Relaxed structures from a DFT study of Sn on Hf's site next to interstitial N in HfO2 (P21/c)

They can include metastable forms, forms that only their symmetry keeps from distorting, and reference structures, such as a clean host or a free molecule. Many lattices were held, and may come from another functional. Learned potentials proposed many of the starting structures, and made any amorphous part.

A supercell with the defect (31 Hf, 1 N, 64 O and 1 Sn atoms, charge +1), relaxed in r2SCAN:
97
Lattice="1.7293 0 -10.4475 9.3624 0 5.2101 -5.1136 -10.3633 0.0068" pbc="T T T"
O -1.323 -8.728 -9.667
Hf 0.389 -2.375 -9.365
Hf -2.663 -10.085 -8.951
O 4.099 -1.051 -8.693
O -0.774 -6.064 -8.641
N 3.867 -2.403 -8.216
O 1.061 -3.839 -7.971
O 1.001 -9.051 -7.934
O 1.54 -6.541 -7.743
O 1.486 -1.284 -7.734
O -1.763 -9.474 -7.107
O 3.297 -4.469 -6.955
Hf 5.097 -5.4 -6.758
Hf -0.015 -5.38 -6.739
Sn 5.075 -0.133 -6.72
Hf 2.29 -2.765 -6.389
Hf 2.198 -7.986 -6.299
Hf 7.296 -2.817 -6.308
O 3.938 -6.95 -6.074
O -1.187 -6.893 -6.02
O 3.906 -1.58 -5.928
O 5.678 -9.088 -5.352
O 0.646 -3.903 -5.36
O 0.624 -9.12 -5.32
O 5.719 -3.925 -5.349
O 1.124 -6.426 -5.115
O 6.225 -6.439 -5.127
O 6.265 -1.271 -5.085
O 1.113 -1.242 -5.125
O -2.151 -8.656 -4.437
O 2.898 -8.599 -4.394
O 8.045 -3.466 -4.428
O 2.947 -3.417 -4.433
Hf -0.439 -2.381 -4.168
Hf -0.436 -7.554 -4.126
Hf 4.626 -7.517 -4.146
Hf 4.673 -2.353 -4.11
Hf 1.762 -10.156 -3.679
Hf -3.342 -10.143 -3.708
Hf 6.866 -4.976 -3.708
Hf 1.762 -4.923 -3.722
O -1.611 -6.071 -3.397
O 3.487 -5.991 -3.44
O 3.468 -0.881 -3.37
O 8.595 -0.851 -3.444
O 0.181 -9.022 -2.71
O 5.251 -8.987 -2.725
O 0.194 -3.836 -2.737
O 5.314 -3.846 -2.715
O 0.704 -6.506 -2.499
O 5.792 -6.506 -2.515
O 0.675 -1.334 -2.518
O 5.792 -1.33 -2.488
O -2.618 -9.496 -1.809
O 2.48 -9.515 -1.776
O 7.627 -4.321 -1.818
O 2.486 -4.292 -1.741
Hf -0.871 -5.406 -1.512
Hf 4.217 -5.396 -1.533
Hf 4.214 -0.221 -1.517
Hf 9.325 -0.212 -1.513
Hf 1.321 -7.988 -1.092
Hf 6.453 -7.969 -1.092
Hf 6.461 -2.817 -1.107
Hf 1.3 -2.744 -1.13
O -2.081 -6.919 -0.806
O 3.062 -6.924 -0.837
O 3.063 -1.742 -0.761
O 8.166 -1.738 -0.836
O -0.248 -9.116 -0.096
O 4.877 -9.088 -0.115
O -0.167 -3.939 -0.111
O 4.872 -3.934 -0.107
O 0.222 -6.466 0.117
O 5.376 -6.433 0.094
O 5.406 -1.252 0.12
O 0.208 -1.236 0.08
O 2.053 -8.6 0.834
O 7.188 -3.469 0.792
O 1.965 -3.265 0.986
Hf -1.371 -7.585 1.072
Hf 3.802 -7.553 1.067
Hf 3.948 -2.445 1.077
Hf 0.9 -10.128 1.517
Hf 6.053 -4.998 1.529
Hf 0.832 -5.061 1.562
O 2.65 -5.963 1.729
O 7.72 -0.868 1.775
O 4.428 -9.043 2.486
O 4.52 -3.894 2.501
O 4.924 -6.544 2.699
O 4.826 -1.307 2.718
O 1.598 -9.519 3.426
O 6.781 -4.327 3.43
Hf 8.444 -0.218 3.66
Hf 5.559 -8.004 4.11
O 7.292 -1.746 4.382

A supercell with the defect (31 Hf, 1 N, 64 O and 1 Sn atoms, charge +1), relaxed in HSE06:
97
Lattice="1.7293 0 -10.4475 9.3624 0 5.2101 -5.1136 -10.3633 0.0068" pbc="T T T"
O -1.314 -8.739 -9.685
Hf 0.386 -2.374 -9.366
Hf -2.656 -10.085 -8.955
O 4.083 -1.073 -8.69
O -0.783 -6.08 -8.622
N 3.861 -2.407 -8.23
O 1.069 -3.841 -7.979
O 1.011 -9.051 -7.942
O 1.532 -6.536 -7.736
O 1.484 -1.283 -7.731
O -1.746 -9.462 -7.125
O 3.299 -4.472 -6.961
Hf 5.093 -5.404 -6.756
Hf -0.018 -5.378 -6.737
Sn 5.074 -0.131 -6.721
Hf 2.308 -2.767 -6.397
Hf 2.202 -7.988 -6.298
Hf 7.299 -2.818 -6.303
O 3.931 -6.941 -6.06
O -1.196 -6.878 -6.003
O 3.908 -1.567 -5.92
O 5.691 -9.088 -5.359
O 0.659 -3.902 -5.367
O 5.731 -3.927 -5.355
O 0.633 -9.126 -5.332
O 1.114 -6.429 -5.106
O 6.214 -6.442 -5.119
O 6.262 -1.28 -5.07
O 1.102 -1.239 -5.119
O -2.14 -8.671 -4.455
O 2.959 -3.428 -4.45
O 2.907 -8.615 -4.411
O 8.061 -3.487 -4.447
Hf -0.441 -2.38 -4.171
Hf -0.44 -7.553 -4.125
Hf 4.622 -7.517 -4.146
Hf 4.67 -2.35 -4.109
Hf 1.767 -10.158 -3.678
Hf -3.337 -10.141 -3.71
Hf 6.872 -4.976 -3.707
Hf 1.769 -4.919 -3.724
O -1.622 -6.089 -3.38
O 3.48 -6.004 -3.426
O 3.459 -0.895 -3.356
O 8.587 -0.871 -3.425
O 0.195 -9.024 -2.719
O 5.265 -8.989 -2.734
O 0.207 -3.835 -2.746
O 5.326 -3.846 -2.72
O 0.693 -6.504 -2.491
O 5.782 -6.504 -2.507
O 0.666 -1.334 -2.51
O 5.781 -1.327 -2.477
O -2.607 -9.481 -1.827
O 2.494 -9.499 -1.793
O 2.496 -4.277 -1.754
O 7.638 -4.304 -1.835
Hf -0.874 -5.407 -1.511
Hf 4.214 -5.395 -1.533
Hf 4.208 -0.223 -1.516
Hf 9.325 -0.215 -1.514
Hf 1.326 -7.99 -1.094
Hf 6.46 -7.969 -1.093
Hf 6.465 -2.817 -1.105
Hf 1.304 -2.741 -1.132
O -2.093 -6.903 -0.788
O 3.054 -6.909 -0.823
O 8.155 -1.721 -0.819
O 3.057 -1.734 -0.749
O -0.237 -9.116 -0.104
O 4.89 -9.084 -0.125
O -0.148 -3.942 -0.12
O 4.877 -3.928 -0.109
O 0.21 -6.47 0.125
O 5.369 -6.433 0.099
O 5.396 -1.253 0.133
O 0.194 -1.236 0.082
O 2.064 -8.616 0.815
O 7.201 -3.487 0.772
O 1.956 -3.245 1.008
Hf -1.377 -7.585 1.072
Hf 3.801 -7.551 1.064
Hf 3.945 -2.444 1.082
Hf 0.904 -10.125 1.515
Hf 6.059 -4.997 1.531
Hf 0.83 -5.067 1.569
O 2.643 -5.975 1.742
O 7.709 -0.884 1.792
O 4.44 -9.045 2.476
O 4.53 -3.892 2.496
O 4.914 -6.543 2.705
O 4.805 -1.301 2.729
O 1.609 -9.503 3.408
O 6.794 -4.31 3.411
Hf 8.439 -0.22 3.658
Hf 5.563 -8.005 4.109
O 7.279 -1.729 4.4

A supercell with the defect (31 Hf, 1 N, 64 O and 1 Sn atoms, charge +1), relaxed in PBEsol:
97
Lattice="1.7293 0 -10.4475 9.3624 0 5.2101 -5.1136 -10.3633 0.0068" pbc="T T T"
O -1.321 -8.73 -9.668
Hf 0.392 -2.371 -9.366
Hf -2.67 -10.081 -8.955
O 4.085 -1.06 -8.691
O -0.775 -6.062 -8.639
N 3.863 -2.402 -8.214
O 1.062 -3.838 -7.971
O 1.008 -9.045 -7.932
O 1.539 -6.54 -7.745
O 1.489 -1.286 -7.74
O -1.767 -9.474 -7.111
O 3.301 -4.472 -6.959
Hf 5.101 -5.405 -6.757
Hf -0.012 -5.383 -6.738
Sn 5.077 -0.136 -6.718
Hf 2.293 -2.77 -6.396
Hf 2.198 -7.99 -6.3
Hf 7.295 -2.822 -6.308
O 3.936 -6.947 -6.071
O -1.189 -6.892 -6.018
O 3.905 -1.585 -5.924
O 5.675 -9.087 -5.354
O 0.648 -3.902 -5.361
O 0.629 -9.117 -5.314
O 5.722 -3.928 -5.345
O 1.124 -6.423 -5.116
O 6.226 -6.439 -5.128
O 6.265 -1.271 -5.083
O 1.114 -1.24 -5.129
O -2.147 -8.656 -4.438
O 2.901 -8.598 -4.395
O 8.047 -3.465 -4.428
O 2.951 -3.418 -4.438
Hf -0.435 -2.376 -4.169
Hf -0.432 -7.548 -4.125
Hf 4.628 -7.51 -4.145
Hf 4.676 -2.351 -4.107
Hf 1.761 -10.151 -3.677
Hf -3.342 -10.138 -3.709
Hf 6.864 -4.971 -3.708
Hf 1.761 -4.916 -3.723
O -1.613 -6.071 -3.396
O 3.485 -5.99 -3.437
O 3.467 -0.882 -3.369
O 8.596 -0.851 -3.442
O 0.182 -9.022 -2.707
O 5.25 -8.985 -2.723
O 0.193 -3.835 -2.736
O 5.315 -3.846 -2.711
O 0.704 -6.506 -2.501
O 5.791 -6.506 -2.516
O 0.675 -1.336 -2.522
O 5.793 -1.331 -2.487
O -2.616 -9.498 -1.81
O 2.484 -9.515 -1.777
O 7.629 -4.322 -1.819
O 2.489 -4.29 -1.745
Hf -0.869 -5.411 -1.512
Hf 4.218 -5.401 -1.532
Hf 4.216 -0.228 -1.514
Hf 9.329 -0.217 -1.512
Hf 1.318 -7.993 -1.093
Hf 6.451 -7.972 -1.092
Hf 6.458 -2.821 -1.106
Hf 1.297 -2.748 -1.131
O -2.084 -6.919 -0.805
O 3.059 -6.923 -0.835
O 3.06 -1.745 -0.758
O 8.164 -1.738 -0.836
O -0.248 -9.117 -0.094
O 4.879 -9.088 -0.114
O -0.164 -3.942 -0.111
O 4.873 -3.936 -0.103
O 0.22 -6.468 0.115
O 5.375 -6.433 0.092
O 5.405 -1.25 0.118
O 0.207 -1.235 0.075
O 2.056 -8.601 0.831
O 7.191 -3.468 0.791
O 1.958 -3.259 0.994
Hf -1.371 -7.58 1.072
Hf 3.804 -7.549 1.067
Hf 3.947 -2.444 1.079
Hf 0.899 -10.125 1.515
Hf 6.052 -4.993 1.528
Hf 0.83 -5.061 1.563
O 2.649 -5.965 1.731
O 7.719 -0.869 1.774
O 4.431 -9.044 2.485
O 4.518 -3.894 2.505
O 4.924 -6.546 2.697
O 4.829 -1.309 2.715
O 1.603 -9.518 3.424
O 6.782 -4.327 3.429
Hf 8.446 -0.223 3.657
Hf 5.557 -8.01 4.109
O 7.291 -1.747 4.383

A supercell with the defect (31 Hf, 1 N, 64 O and 1 Sn atoms, charge +1), relaxed in RPBE:
97
Lattice="1.7293 0 -10.4475 9.3624 0 5.2101 -5.1136 -10.3633 0.0068" pbc="T T T"
O -1.337 -8.709 -9.639
Hf 0.392 -2.376 -9.367
Hf -2.674 -10.085 -8.946
O -0.754 -6.03 -8.677
O 4.111 -1.041 -8.705
N 3.872 -2.402 -8.213
O 1.048 -3.838 -7.963
O 0.987 -9.047 -7.926
O 1.552 -6.551 -7.755
O 1.489 -1.291 -7.74
O -1.786 -9.498 -7.081
O 3.281 -4.487 -6.928
Hf 5.1 -5.396 -6.76
Hf -0.01 -5.382 -6.742
Sn 5.078 -0.14 -6.719
Hf 2.28 -2.765 -6.384
Hf 2.195 -7.987 -6.299
Hf 7.294 -2.815 -6.31
O 3.959 -6.979 -6.109
O -1.164 -6.928 -6.055
O 3.907 -1.594 -5.93
O 0.63 -3.906 -5.352
O 0.614 -9.119 -5.306
O 5.659 -9.089 -5.344
O 5.702 -3.925 -5.341
O 1.138 -6.42 -5.127
O 6.24 -6.435 -5.137
O 6.275 -1.262 -5.101
O 1.126 -1.24 -5.134
O -2.17 -8.624 -4.403
O 2.875 -8.561 -4.36
O 2.927 -3.392 -4.402
O 8.018 -3.426 -4.391
Hf -0.437 -2.38 -4.168
Hf -0.431 -7.553 -4.128
Hf 4.628 -7.514 -4.148
Hf 4.676 -2.354 -4.106
Hf 1.759 -10.153 -3.679
Hf -3.347 -10.142 -3.706
Hf 6.861 -4.974 -3.709
Hf 1.757 -4.924 -3.721
O 3.507 -5.96 -3.471
O 8.62 -0.809 -3.484
O -1.584 -6.031 -3.433
O 3.485 -0.854 -3.392
O 0.164 -9.018 -2.699
O 5.232 -8.982 -2.712
O 0.177 -3.833 -2.727
O 5.299 -3.845 -2.705
O 0.722 -6.51 -2.509
O 5.806 -6.512 -2.525
O 0.689 -1.337 -2.529
O 5.809 -1.334 -2.499
O -2.641 -9.529 -1.776
O 7.604 -4.36 -1.783
O 2.454 -9.55 -1.74
O 2.468 -4.322 -1.715
Hf -0.867 -5.404 -1.513
Hf 4.218 -5.399 -1.534
Hf 4.218 -0.22 -1.517
Hf 9.326 -0.211 -1.512
Hf 1.316 -7.987 -1.091
Hf 6.449 -7.969 -1.09
Hf 6.458 -2.819 -1.107
Hf 1.299 -2.747 -1.132
O 3.081 -6.958 -0.868
O 8.189 -1.774 -0.873
O -2.06 -6.951 -0.84
O 3.078 -1.766 -0.786
O -0.262 -9.119 -0.085
O 4.861 -9.093 -0.104
O -0.182 -3.938 -0.1
O 4.865 -3.945 -0.102
O 0.236 -6.461 0.105
O 5.389 -6.431 0.086
O 0.224 -1.232 0.072
O 5.419 -1.246 0.107
O 7.162 -3.428 0.83
O 2.027 -8.56 0.872
O 1.966 -3.265 0.986
Hf -1.369 -7.585 1.07
Hf 3.802 -7.551 1.069
Hf 3.957 -2.446 1.072
Hf 0.899 -10.128 1.519
Hf 6.05 -4.999 1.529
Hf 0.833 -5.06 1.559
O 2.672 -5.925 1.697
O 7.745 -0.83 1.739
O 4.413 -9.038 2.496
O 4.511 -3.891 2.51
O 4.939 -6.546 2.689
O 4.851 -1.311 2.706
O 1.575 -9.557 3.463
O 6.758 -4.363 3.468
Hf 8.448 -0.218 3.66
Hf 5.554 -8.005 4.111
O 7.319 -1.785 4.344
